Relaxed structures: Ti4CuBi2

Films of Ti4CuBi2 were cut with (100) or (101) faces. Each has the bulk's composition, and bare surfaces. Indices refer to the conventional cell of the ordered crystal (I4/mcm). The in-plane lattice was held at the bulk's, and all atoms relaxed.

Ti4CuBi2 (I4/mcm), relaxed in PBEsol:
{"group": "I4/mcm", "cell": {"a": 10.511, "c": 4.789}, "sites": [["Bi", "8h", 0.1398, 0.3602, 0.5], ["Cu", "4a", 0, 0, 0.25], ["Ti", "16k", 0.0831, 0.2018, 0]]}

The (100) surface of Ti4CuBi2 (I4/mcm), 10.5 Å film, relaxed in r2SCAN:
28
Lattice="4.8211 0 0 0 10.6417 0 0 0 22.497" pbc="T T F"
Ti 2.411 4.734 6.623
Ti 0 5.907 6.623
Bi 2.411 1.926 6.732
Bi 0 8.716 6.732
Ti 0 3.226 7.657
Ti 2.411 7.416 7.657
Cu 1.205 5.321 8.811
Cu 3.616 5.321 8.811
Ti 2.411 3.157 9.509
Ti 0 7.485 9.509
Bi 0 1.505 9.983
Bi 2.411 9.137 9.983
Ti 0 4.391 10.875
Ti 2.411 6.25 10.875
Ti 2.411 0.93 11.622
Ti 0 9.712 11.622
Bi 2.411 3.816 12.514
Bi 0 6.826 12.514
Ti 0 2.164 12.988
Ti 2.411 8.478 12.988
Cu 1.205 0 13.686
Cu 3.616 0 13.686
Ti 2.411 2.095 14.84
Ti 0 8.547 14.84
Bi 0 3.395 15.765
Bi 2.411 7.247 15.765
Ti 0 0.586 15.874
Ti 2.411 10.055 15.874

The (100) surface of Ti4CuBi2 (I4/mcm), 10.5 Å film, relaxed in PBEsol:
28
Lattice="4.7894 0 0 0 10.5104 0 0 0 22.497" pbc="T T F"
Ti 2.395 4.661 6.66
Ti 0 5.849 6.66
Bi 2.395 1.854 6.812
Bi 0 8.657 6.812
Ti 0 3.19 7.697
Ti 2.395 7.321 7.697
Cu 1.197 5.255 8.83
Cu 3.592 5.255 8.83
Ti 2.395 3.123 9.553
Ti 0 7.387 9.553
Bi 0 1.444 9.962
Bi 2.395 9.066 9.962
Ti 0 4.31 10.873
Ti 2.395 6.2 10.873
Ti 2.395 0.945 11.624
Ti 0 9.565 11.624
Bi 2.395 3.811 12.535
Bi 0 6.7 12.535
Ti 0 2.132 12.944
Ti 2.395 8.378 12.944
Cu 1.197 0 13.667
Cu 3.592 0 13.667
Ti 2.395 2.065 14.8
Ti 0 8.445 14.8
Bi 0 3.402 15.685
Bi 2.395 7.109 15.685
Ti 0 0.594 15.837
Ti 2.395 9.916 15.837

The (101) surface of Ti4CuBi2 (I4/mcm), 8.7 Å film, relaxed in r2SCAN:
28
Lattice="7.9015 0.0039 0 -0.7393 7.8668 0 0 0 20.993" pbc="T T F"
Bi 2.107 3.15 6.621
Ti 6.024 6.187 6.789
Ti -0.03 1.337 7.283
Cu 0.385 6.913 7.266
Bi 5.067 0.473 7.377
Ti 2.724 5.863 7.414
Ti -0.014 4.412 8.153
Ti 2.424 0.853 8.542
Bi 5.1 4.54 8.879
Ti 6.627 7.189 9.219
Cu 1.147 6.242 9.428
Ti 2.297 3.894 9.588
Bi -0.052 2.089 9.992
Ti 3.528 6.875 9.995
Bi 3.769 1.722 11.001
Ti 7.352 4.807 10.998
Ti 0.682 7.784 11.405
Cu 1.832 5.436 11.565
Ti 4.253 4.492 11.774
Bi 5.78 7.142 12.114
Ti 1.294 2.958 12.451
Ti 2.993 7.266 12.84
Bi 6.553 3.342 13.616
Ti 0.255 5.815 13.579
Ti 3.748 2.474 13.71
Cu 2.594 4.765 13.727
Ti 4.856 5.494 14.204
Bi 1.61 0.661 14.372

The (101) surface of Ti4CuBi2 (I4/mcm), 8.7 Å film, relaxed in PBEsol:
28
Lattice="7.8083 0 0 -0.7344 7.7736 0 0 0 20.993" pbc="T T F"
Bi 2.138 3.106 6.657
Ti 5.897 6.109 6.823
Ti -0.027 1.333 7.306
Cu 0.375 6.828 7.256
Bi 4.995 0.531 7.434
Ti 2.73 5.798 7.466
Ti -0.02 4.355 8.157
Ti 2.369 0.837 8.595
Bi 5.029 4.439 8.896
Ti 6.534 7.093 9.221
Cu 1.122 6.167 9.432
Ti 2.257 3.832 9.58
Bi -0.099 2.06 10.008
Ti 3.502 6.781 10.007
Bi 3.771 1.703 10.985
Ti 7.244 4.757 10.986
Ti 0.681 7.706 11.413
Cu 1.815 5.37 11.561
Ti 4.212 4.445 11.772
Bi 5.717 7.098 12.097
Ti 1.303 2.927 12.398
Ti 2.958 7.182 12.836
Ti 0.207 5.74 13.527
Bi 6.486 3.233 13.559
Ti 3.7 2.431 13.687
Cu 2.563 4.709 13.737
Ti 4.848 5.428 14.17
Bi 1.534 0.657 14.336
